Relaxed point defects in Mg2CaAgGaTe5 (C2221)

Each is one defect in a periodic cell, named by the atoms that it adds and removes. Nearby atoms may have rearranged, and its site needn't be the most stable one. Unless it was free, the lattice is the bulk crystal's, which may come from another functional.

Hf in place of one Ga atom (Ag8Ca8Ga7HfMg16Te40, charge +1), loosely relaxed in r2SCAN+rVV10:
80
Lattice="0 -13.3049 0 0 -6.6524 -12.7568 15.9929 -3.3262 0" pbc="T T T"
Ag 5.012 -16.635 -12.752
Mg 7.875 -20.023 -12.743
Ca 14.171 -19.96 -12.72
Ag 4.988 -9.979 -12.746
Te 9.557 -8.381 -11.287
Te 15.983 -21.766 -11.159
Te 15.981 -15.11 -11.186
Te 9.502 -14.937 -11.227
Te 3.525 -14.792 -11.222
Te 3.516 -8.125 -11.222
Te 12.482 -11.469 -11.128
Te 6.445 -18.358 -11.048
Te 12.473 -18.128 -10.986
Te 6.418 -11.678 -11.021
Ca 1.824 -16.642 -9.577
Ga 4.928 -13.301 -9.563
Ca 1.812 -9.979 -9.583
Mg 8.043 -9.962 -9.563
Mg 14.293 -10.004 -9.575
Ga 4.938 -6.651 -9.566
Ag 10.936 -20.048 -9.483
Mg 8.004 -16.644 -9.527
Mg 14.361 -16.592 -9.493
Ag 11.042 -13.228 -9.491
Te 6.418 -14.903 -8.084
Te 6.435 -8.249 -8.093
Te 12.471 -15.144 -8.041
Te 0.038 -14.831 -7.953
Te 12.509 -8.524 -8.013
Te 0.006 -8.181 -7.971
Te 9.553 -18.238 -7.859
Te 3.517 -11.809 -7.915
Te 3.532 -5.163 -7.914
Te 9.529 -11.562 -7.838
Ag 5.013 -16.638 -6.363
Ga 11.046 -16.632 -6.391
Mg 1.733 -13.287 -6.36
Mg 7.918 -13.302 -6.381
Ca 14.181 -13.303 -6.383
Ag 5.012 -9.977 -6.381
Ga 11.048 -9.98 -6.38
Mg 1.742 -6.665 -6.396
Mg 7.925 -6.651 -6.383
Ca 14.206 -6.655 -6.377
Te 9.523 -15.052 -4.932
Te 9.554 -8.373 -4.912
Te 12.507 -18.082 -4.754
Te 3.527 -14.786 -4.845
Te 0.001 -11.769 -4.783
Te 3.521 -8.15 -4.839
Te 0.051 -5.12 -4.801
Te 6.426 -11.707 -4.668
Te 12.475 -11.459 -4.724
Te 6.439 -5.062 -4.66
Ag 11.041 -13.382 -3.288
Mg 14.364 -10.011 -3.269
Ag 10.936 -6.557 -3.289
Mg 8.039 -16.64 -3.194
Mg 14.291 -16.604 -3.185
Ga 4.931 -13.302 -3.187
Ca 1.805 -9.971 -3.171
Mg 8.009 -9.958 -3.234
Ga 4.934 -6.657 -3.194
Ca 1.834 -3.31 -3.173
Te 12.487 -8.462 -1.78
Te 6.413 -14.931 -1.727
Te 6.438 -8.257 -1.71
Te 12.476 -15.136 -1.639
Te 15.968 -11.497 -1.566
Te -0.001 -1.507 -1.599
Te 3.521 -11.816 -1.531
Te 9.511 -11.668 -1.542
Te 3.524 -5.176 -1.533
Te 9.554 -4.928 -1.48
Mg 1.716 -13.296 0.001
Hf 11.038 -9.968 -0.012
Mg 1.731 -6.656 0
Mg 7.865 -6.582 -0.022
Ca 14.188 -6.647 -0.034
Ga 11.048 -3.329 -0.007

Hf in place of one Ga atom (Ag8Ca8Ga7HfMg16Te40, charge -1), loosely relaxed in r2SCAN+rVV10:
80
Lattice="0 -13.3049 0 0 -6.6524 -12.7568 15.9929 -3.3262 0" pbc="T T T"
Ca 14.216 -20.082 -12.663
Mg 7.769 -20 -12.709
Hf 11.036 -16.644 -12.666
Mg 7.929 -13.241 -12.7
Mg 1.689 -20.004 -12.591
Ag 4.849 -9.962 -12.616
Ca 14.08 -13.417 -12.449
Te 0.47 -11.893 -11.857
Te 9.482 -8.303 -11.268
Te 3.598 -14.908 -11.198
Te 12.416 -11.189 -11.248
Te 9.512 -14.951 -11.084
Te 15.983 -21.825 -10.959
Te 6.338 -18.41 -10.962
Te 12.553 -18.172 -10.957
Te 6.398 -11.683 -10.989
Te 3.283 -8.322 -10.961
Mg 14.766 -16.577 -10.1
Ag 11.082 -13.071 -9.598
Ca 1.852 -16.664 -9.489
Ga 4.862 -13.275 -9.54
Ca 1.109 -10.104 -9.467
Mg 8.079 -10 -9.534
Ga 4.861 -6.78 -9.492
Ag 10.825 -19.998 -9.408
Mg 7.959 -16.708 -9.403
Te 13.701 -14.17 -9.434
Mg 14.267 -10.103 -9.377
Te 15.941 -18.118 -8.104
Te 6.356 -14.856 -8.029
Te 3.32 -11.756 -8.002
Te 12.477 -8.465 -7.963
Te 6.477 -8.281 -8.029
Te 9.729 -18.046 -7.783
Te 9.572 -11.612 -7.783
Te 3.521 -5.222 -7.828
Te 15.839 -11.486 -7.495
Ca 13.699 -13.687 -6.5
Mg 8.125 -6.581 -6.501
Ga 11.57 -16.215 -6.449
Mg 1.663 -13.359 -6.413
Ag 4.883 -10.002 -6.447
Ag 4.968 -16.621 -6.307
Mg 7.913 -13.324 -6.273
Ga 11.07 -9.962 -6.332
Ca 14.201 -6.575 -6.327
Mg 1.722 -6.612 -6.213
Te 15.788 -15.263 -4.901
Te 9.467 -15.064 -4.871
Te 9.525 -8.396 -4.88
Te 3.361 -14.873 -4.756
Te 3.543 -8.17 -4.775
Te 6.551 -5.076 -4.756
Te 6.292 -11.721 -4.662
Te 12.507 -11.469 -4.731
Te 12.45 -18.194 -4.613
Te 0.061 -4.98 -4.646
Ag 10.888 -13.26 -3.358
Ca 1.738 -10.186 -3.444
Ga 5.122 -6.69 -3.281
Mg 7.983 -16.595 -3.167
Ga 4.823 -13.343 -3.16
Mg 14.421 -10.056 -3.249
Mg 7.987 -10.033 -3.248
Mg 14.219 -16.74 -3.103
Ag 10.903 -6.642 -3.148
Ca 1.748 -3.299 -2.793
Te 12.447 -14.99 -1.756
Te 6.281 -14.95 -1.653
Te 12.517 -8.541 -1.683
Te 0.014 -8.435 -1.699
Te 6.534 -8.276 -1.685
Te 3.732 -5.249 -1.628
Te 3.397 -11.845 -1.499
Te 9.46 -11.646 -1.45
Te 9.51 -4.871 -1.447
Te 15.836 -4.817 -1.327
Mg 2.046 -7.012 -0.37
Ag 5.045 -10.055 -0.069
Ga 11.002 -3.121 -0.107

Hf in place of one Ga atom (Ag8Ca8Ga7HfMg16Te40, atomic moments summing to 0.6 μB), loosely relaxed in r2SCAN+rVV10:
80
Lattice="0 -13.3049 0 0 -6.6524 -12.7568 15.9929 -3.3262 0" pbc="T T T"
Mg 1.705 -19.948 -12.755
Ag 5.017 -16.63 -12.753
Hf 11.052 -16.641 -12.751
Mg 1.732 -13.306 -12.754
Mg 7.888 -20.013 -12.743
Ca 14.161 -19.945 -12.721
Ag 4.987 -9.988 -12.747
Te 9.557 -8.379 -11.28
Te 15.978 -21.767 -11.153
Te 15.988 -15.105 -11.187
Te 9.486 -14.935 -11.202
Te 3.527 -14.79 -11.219
Te 3.506 -8.132 -11.233
Te 12.49 -11.47 -11.129
Te 6.443 -18.35 -11.048
Te 12.522 -18.163 -10.956
Te 6.421 -11.679 -11.022
Ca 1.813 -16.636 -9.576
Ga 4.939 -13.304 -9.556
Ca 1.809 -9.979 -9.58
Mg 8.05 -9.966 -9.56
Mg 14.283 -10.005 -9.57
Ga 4.938 -6.652 -9.572
Ag 10.961 -20.035 -9.492
Mg 8.006 -16.629 -9.532
Mg 14.358 -16.605 -9.507
Ag 11.04 -13.231 -9.505
Te 6.416 -14.904 -8.064
Te 6.436 -8.253 -8.09
Te 12.48 -15.135 -8.049
Te 12.495 -8.53 -8.009
Te 0.011 -8.175 -7.967
Te 9.546 -18.242 -7.869
Te 0.043 -14.823 -7.944
Te 3.517 -11.81 -7.915
Te 3.523 -5.162 -7.915
Te 9.538 -11.566 -7.837
Ag 5 -16.642 -6.361
Ga 11.05 -16.633 -6.404
Mg 1.74 -13.291 -6.358
Mg 7.926 -13.299 -6.371
Ca 14.175 -13.301 -6.381
Ag 5.015 -9.977 -6.382
Ga 11.046 -9.982 -6.363
Mg 1.74 -6.656 -6.389
Mg 7.935 -6.654 -6.385
Ca 14.198 -6.659 -6.383
Te 9.531 -15.055 -4.93
Te 9.552 -8.364 -4.899
Te 12.499 -18.091 -4.756
Te 3.523 -14.787 -4.842
Te 0.008 -11.77 -4.788
Te 3.52 -8.147 -4.842
Te 0.045 -5.124 -4.797
Te 6.422 -11.7 -4.674
Te 12.483 -11.468 -4.718
Te 6.441 -5.058 -4.668
Ag 11.026 -13.371 -3.283
Ag 10.976 -6.579 -3.263
Mg 14.284 -16.61 -3.198
Ga 4.939 -13.305 -3.177
Ca 1.805 -9.968 -3.168
Mg 8.019 -9.969 -3.224
Mg 14.346 -9.993 -3.248
Ga 4.942 -6.656 -3.197
Ca 1.822 -3.308 -3.175
Mg 8.046 -3.336 -3.19
Te 12.508 -8.461 -1.783
Te 12.48 -15.135 -1.655
Te 6.42 -14.942 -1.712
Te 6.442 -8.252 -1.709
Te 9.487 -11.684 -1.559
Te 15.978 -11.491 -1.569
Te 15.982 -4.831 -1.6
Te 3.515 -11.813 -1.52
Te 3.522 -5.177 -1.54
Te 9.554 -4.935 -1.487
Ca 14.167 -6.669 -0.05
Mg 7.888 -6.595 -0.006
Ga 11.048 -3.326 -0.013

Hf in place of one Ga atom (Ag8Ca8Ga7HfMg16Te40, charge +1), relaxed in HSE06:
80
Lattice="0 -13.3049 0 0 -6.6524 -12.7568 15.9929 -3.3262 0" pbc="T T T"
Mg 7.88 -20.022 -12.742
Ca 14.174 -19.96 -12.728
Ag 5.012 -16.637 -12.747
Ag 4.981 -9.981 -12.744
Te 9.554 -8.387 -11.288
Te 15.985 -21.77 -11.158
Te 15.978 -15.117 -11.185
Te 9.506 -14.956 -11.24
Te 3.52 -14.779 -11.223
Te 3.511 -8.11 -11.222
Te 12.486 -11.458 -11.131
Te 6.448 -18.368 -11.043
Te 12.474 -18.108 -11.002
Te 6.419 -11.689 -11.019
Ca 1.823 -16.64 -9.574
Ga 4.924 -13.301 -9.563
Ca 1.811 -9.98 -9.586
Mg 8.039 -9.964 -9.563
Mg 14.297 -10.003 -9.575
Ga 4.938 -6.651 -9.565
Ag 10.938 -20.049 -9.484
Mg 8.001 -16.645 -9.527
Mg 14.362 -16.592 -9.495
Ag 11.051 -13.231 -9.495
Te 6.419 -14.894 -8.089
Te 6.436 -8.242 -8.096
Te 12.474 -15.158 -8.04
Te 0.034 -14.823 -7.954
Te 12.51 -8.534 -8.01
Te 0.009 -8.175 -7.974
Te 9.554 -18.23 -7.859
Te 3.513 -11.821 -7.917
Te 3.531 -5.175 -7.914
Te 9.533 -11.558 -7.839
Ag 5.012 -16.638 -6.359
Ga 11.044 -16.63 -6.389
Mg 1.728 -13.287 -6.362
Mg 7.924 -13.302 -6.384
Ca 14.184 -13.303 -6.384
Ag 5.011 -9.979 -6.38
Ga 11.046 -9.979 -6.379
Mg 1.74 -6.666 -6.396
Mg 7.931 -6.651 -6.384
Ca 14.205 -6.655 -6.377
Te 9.527 -15.054 -4.931
Te 9.556 -8.378 -4.911
Te 12.51 -18.071 -4.757
Te 3.522 -14.771 -4.843
Te 0.003 -11.775 -4.782
Te 3.517 -8.139 -4.837
Te 0.048 -5.129 -4.801
Te 6.429 -11.716 -4.664
Te 12.477 -11.448 -4.725
Te 6.441 -5.072 -4.656
Ag 11.047 -13.381 -3.283
Mg 14.365 -10.012 -3.27
Ag 10.94 -6.556 -3.288
Mg 8.034 -16.637 -3.195
Mg 14.294 -16.604 -3.187
Ga 4.929 -13.301 -3.185
Ca 1.802 -9.968 -3.17
Mg 8.004 -9.954 -3.235
Ga 4.934 -6.661 -3.194
Ca 1.833 -3.312 -3.175
Te 12.484 -8.487 -1.765
Te 6.413 -14.922 -1.727
Te 6.439 -8.25 -1.71
Te 12.48 -15.148 -1.636
Te 15.967 -11.488 -1.568
Te 0 -1.5 -1.601
Te 3.518 -11.825 -1.531
Te 9.514 -11.648 -1.529
Te 3.519 -5.192 -1.535
Te 9.552 -4.919 -1.48
Mg 1.712 -13.294 -0.001
Hf 11.034 -9.971 -0.009
Mg 1.723 -6.657 0.001
Mg 7.872 -6.582 -0.025
Ca 14.189 -6.646 -0.033
Ga 11.046 -3.327 -0.006

Hf in place of one Ga atom (Ag8Ca8Ga7HfMg16Te40, atomic moments summing to 0.6 μB), loosely relaxed in HSE06:
80
Lattice="0 -13.3049 0 0 -6.6524 -12.7568 15.9929 -3.3262 0" pbc="T T T"
Mg 1.714 -13.312 -12.752
Ca 14.154 -19.944 -12.728
Ag 5.016 -16.637 -12.747
Mg 7.908 -13.258 -12.749
Ag 4.971 -9.984 -12.746
Te 9.554 -8.388 -11.284
Te 15.985 -21.764 -11.161
Te 15.983 -15.119 -11.175
Te 9.477 -14.954 -11.197
Te 3.518 -14.779 -11.219
Te 3.504 -8.107 -11.226
Te 12.488 -11.452 -11.124
Te 6.455 -18.373 -11.05
Te 12.533 -18.146 -10.953
Te 6.411 -11.688 -11.023
Ca 1.812 -16.633 -9.566
Ga 4.93 -13.303 -9.559
Ca 1.805 -9.977 -9.594
Mg 8.045 -9.971 -9.564
Mg 14.283 -9.988 -9.573
Ga 4.95 -6.65 -9.579
Ag 10.985 -20.03 -9.505
Mg 8 -16.62 -9.533
Mg 14.347 -16.624 -9.499
Ag 11.016 -13.246 -9.522
Te 6.398 -14.896 -8.064
Te 6.438 -8.239 -8.099
Te 12.487 -15.137 -8.035
Te 12.495 -8.542 -7.994
Te 0.011 -8.167 -7.984
Te 9.546 -18.23 -7.865
Te 0.047 -14.819 -7.925
Te 3.5 -11.821 -7.925
Te 3.534 -5.179 -7.926
Te 9.536 -11.559 -7.834
Ga 11.043 -16.622 -6.411
Mg 1.734 -13.285 -6.35
Mg 7.928 -13.302 -6.382
Ca 14.192 -13.3 -6.384
Ag 5.002 -9.974 -6.398
Ga 11.044 -9.991 -6.353
Mg 1.748 -6.668 -6.407
Mg 7.945 -6.651 -6.384
Ca 14.191 -6.656 -6.378
Ag 4.999 -16.646 -6.347
Te 9.529 -15.055 -4.934
Te 9.544 -8.381 -4.904
Te 12.496 -18.067 -4.77
Te 3.513 -14.776 -4.828
Te 0.007 -11.778 -4.772
Te 3.522 -8.134 -4.839
Te 0.06 -5.133 -4.831
Te 6.404 -11.717 -4.688
Te 12.488 -11.468 -4.722
Te 6.441 -5.072 -4.657
Mg 14.351 -9.979 -3.263
Ag 10.976 -6.578 -3.269
Mg 8.04 -16.632 -3.193
Mg 14.278 -16.616 -3.19
Ag 11.004 -13.365 -3.248
Ga 4.937 -13.305 -3.186
Ca 1.807 -9.966 -3.17
Mg 7.999 -9.981 -3.227
Ga 4.943 -6.66 -3.186
Ca 1.811 -3.319 -3.175
Te 12.537 -8.449 -1.815
Te 6.409 -14.925 -1.719
Te 6.441 -8.242 -1.707
Te 12.478 -15.155 -1.642
Te 9.482 -11.646 -1.57
Te 15.977 -11.489 -1.58
Te 15.986 -4.826 -1.595
Te 3.519 -11.829 -1.532
Te 3.508 -5.193 -1.538
Te 9.549 -4.92 -1.482
Mg 1.704 -13.29 -0.004
Mg 7.921 -13.347 -0.017
Hf 11.071 -9.97 -0.006
Ca 14.169 -6.662 -0.034
Ga 11.043 -3.329 -0.004

Hf in place of one Ga atom (Ag8Ca8Ga7HfMg16Te40, charge -1), relaxed in HSE06:
80
Lattice="0 -13.3049 0 0 -6.6524 -12.7568 15.9929 -3.3262 0" pbc="T T T"
Ca 14.236 -20.092 -12.686
Mg 7.774 -19.999 -12.707
Hf 11.044 -16.643 -12.67
Mg 7.927 -13.241 -12.704
Mg 1.681 -19.999 -12.59
Ag 4.852 -9.956 -12.608
Ca 14.095 -13.403 -12.448
Te 0.463 -11.892 -11.84
Te 9.483 -8.312 -11.271
Te 3.592 -14.893 -11.205
Te 12.431 -11.195 -11.224
Te 9.512 -14.977 -11.109
Te 15.986 -21.828 -10.951
Te 6.334 -18.42 -10.96
Te 12.563 -18.161 -10.995
Te 6.397 -11.693 -10.982
Te 3.278 -8.308 -10.964
Mg 14.763 -16.569 -10.098
Ag 11.088 -13.087 -9.597
Ca 1.87 -16.667 -9.492
Ga 4.856 -13.279 -9.542
Ca 1.126 -10.104 -9.461
Mg 8.072 -9.998 -9.532
Ga 4.849 -6.775 -9.493
Ag 10.835 -19.997 -9.409
Mg 7.951 -16.712 -9.407
Te 13.736 -14.146 -9.44
Mg 14.272 -10.098 -9.369
Te 15.95 -18.117 -8.114
Te 6.355 -14.853 -8.036
Te 3.318 -11.777 -8.002
Te 12.481 -8.477 -7.957
Te 6.468 -8.273 -8.039
Te 9.716 -18.044 -7.789
Te 9.573 -11.606 -7.784
Te 3.518 -5.232 -7.819
Te 15.837 -11.493 -7.514
Ca 13.724 -13.674 -6.501
Ag 4.878 -10.005 -6.453
Mg 8.123 -6.583 -6.501
Ga 11.549 -16.202 -6.446
Mg 1.652 -13.364 -6.413
Ag 4.963 -16.614 -6.297
Mg 7.91 -13.322 -6.279
Ga 11.076 -9.969 -6.33
Ca 14.202 -6.573 -6.324
Mg 1.707 -6.62 -6.22
Te 15.79 -15.27 -4.896
Te 9.45 -15.058 -4.865
Te 9.528 -8.409 -4.882
Te 3.538 -8.159 -4.781
Te 6.55 -5.083 -4.752
Te 3.355 -14.857 -4.748
Te 6.288 -11.727 -4.657
Te 12.51 -11.467 -4.728
Te 12.45 -18.186 -4.623
Te 0.06 -4.996 -4.644
Ca 1.749 -10.187 -3.438
Ag 10.887 -13.263 -3.348
Mg 7.979 -10.028 -3.25
Ga 5.113 -6.689 -3.281
Mg 7.977 -16.596 -3.164
Ga 4.821 -13.342 -3.157
Mg 14.42 -10.059 -3.25
Mg 14.21 -16.747 -3.108
Ag 10.909 -6.64 -3.148
Ca 1.749 -3.303 -2.798
Te 12.438 -15.01 -1.746
Te 6.282 -14.938 -1.655
Te 12.521 -8.558 -1.666
Te 0.026 -8.419 -1.709
Te 6.527 -8.27 -1.692
Te 3.725 -5.255 -1.622
Te 3.398 -11.857 -1.499
Te 9.46 -11.619 -1.437
Te 9.507 -4.861 -1.436
Te 15.845 -4.809 -1.333
Mg 2.036 -7 -0.368
Ag 5.04 -10.057 -0.065
Ga 11.009 -3.136 -0.089
